Relaxed point defects in HoY3Fe4Ge8O28 (P1)

Each is one defect in a periodic cell, named by the atoms that it adds and removes. Nearby atoms may have rearranged, and its site needn't be the most stable one. Unless it was free, the lattice is the bulk crystal's, which may come from another functional.

One interstitial Be atom (BeFe8Ge16Ho2O56Y6, net moment 2 μB), relaxed in r2SCAN+U with the lattice free:
89
Lattice="-4.8842 0.0734 9.6121 -6.5302 8.6438 0.1294 -19.758 8.5118 0.1722" pbc="T T T"
Fe -9.855 4.293 0.096
Ho -6.644 8.649 0.228
O -4.387 3.098 0.943
O -8.112 4.634 1.04
O -14.923 7.603 1.093
O -8.364 7.66 1.232
O -17.704 8.866 1.235
O -21.205 13.25 1.214
O -10.342 5.866 1.338
O -13.729 10.509 1.325
O -17.47 11.653 1.301
O -20.237 10.351 1.448
O -23.377 14.622 1.523
O -11.583 8.894 1.589
O -6.237 6.412 1.857
Ge -14.702 6.103 1.965
Ge -8.018 6.114 1.956
Ge -4.403 1.797 2.093
O -12.873 6.524 2.167
Ge -17.333 10.219 2.32
Ge -11.271 5.898 2.794
Be -12.334 8.041 2.793
O -2.883 1.466 2.921
Ge -24.485 14.747 2.921
Ge -20.869 10.303 3.047
Ge -14.007 10.38 3.036
O -15.801 9.885 3.186
O -5.494 2.075 3.439
O -15.227 6.029 3.61
O -8.629 6.012 3.581
O -13.58 8.709 3.602
O -11.135 7.431 3.72
O -18.419 10.352 3.718
O -11.201 4.528 3.824
O -17.695 7.489 3.848
O -7.617 3.188 3.887
O -20.499 8.812 3.876
O -20.692 11.793 3.929
O -24.383 13.3 3.899
Y -9.006 7.914 4.733
Fe -5.838 3.605 4.78
Y -15.549 7.885 4.766
Y -9.085 4.322 5.032
Fe -18.866 8.68 4.964
Fe -18.973 11.968 4.967
Y -22.239 12.928 5.123
Fe -12.274 8.656 5.316
O -6.985 4.773 5.919
O -10.438 9.081 5.917
O -20.078 7.445 5.964
O -13.62 7.445 6.018
O -17.141 8.921 5.971
O -20.1 13.262 6.013
O -16.122 6.134 6.146
O -9.548 6.226 6.117
O -17.344 11.935 6.082
O -24.007 12.009 6.051
O -6.061 1.861 6.192
O -19.373 10.344 6.201
Ge -16.951 10.415 6.842
O -15.189 10.7 6.773
O -21.953 10.855 6.765
Ge -23.747 10.456 6.85
Ge -13.38 5.992 6.97
Ge -26.424 14.682 7.131
Ge -7.159 1.905 7.583
Ge -20.451 10.52 7.6
Ge -16.571 6.093 7.83
Ge -10.062 6.18 7.765
O -11.847 5.883 7.854
O -24.923 14.537 8.013
O -14.479 6.047 8.341
O -24.155 10.324 8.536
O -17.558 10.423 8.455
O -27.529 14.771 8.53
O -6.919 3.352 8.571
O -9.718 4.656 8.566
O -20.322 9.074 8.602
O -16.572 7.607 8.727
O -13.505 9.135 8.69
O -20.088 11.885 8.654
O -22.919 13.177 8.787
O -29.713 16.17 8.853
Y -11.48 3.644 9.465
Fe -21.462 7.817 9.657
Fe -14.847 7.781 9.683
Ho -18.207 8.74 9.655
Y -24.571 12.134 9.726
Fe -27.84 13.052 9.803
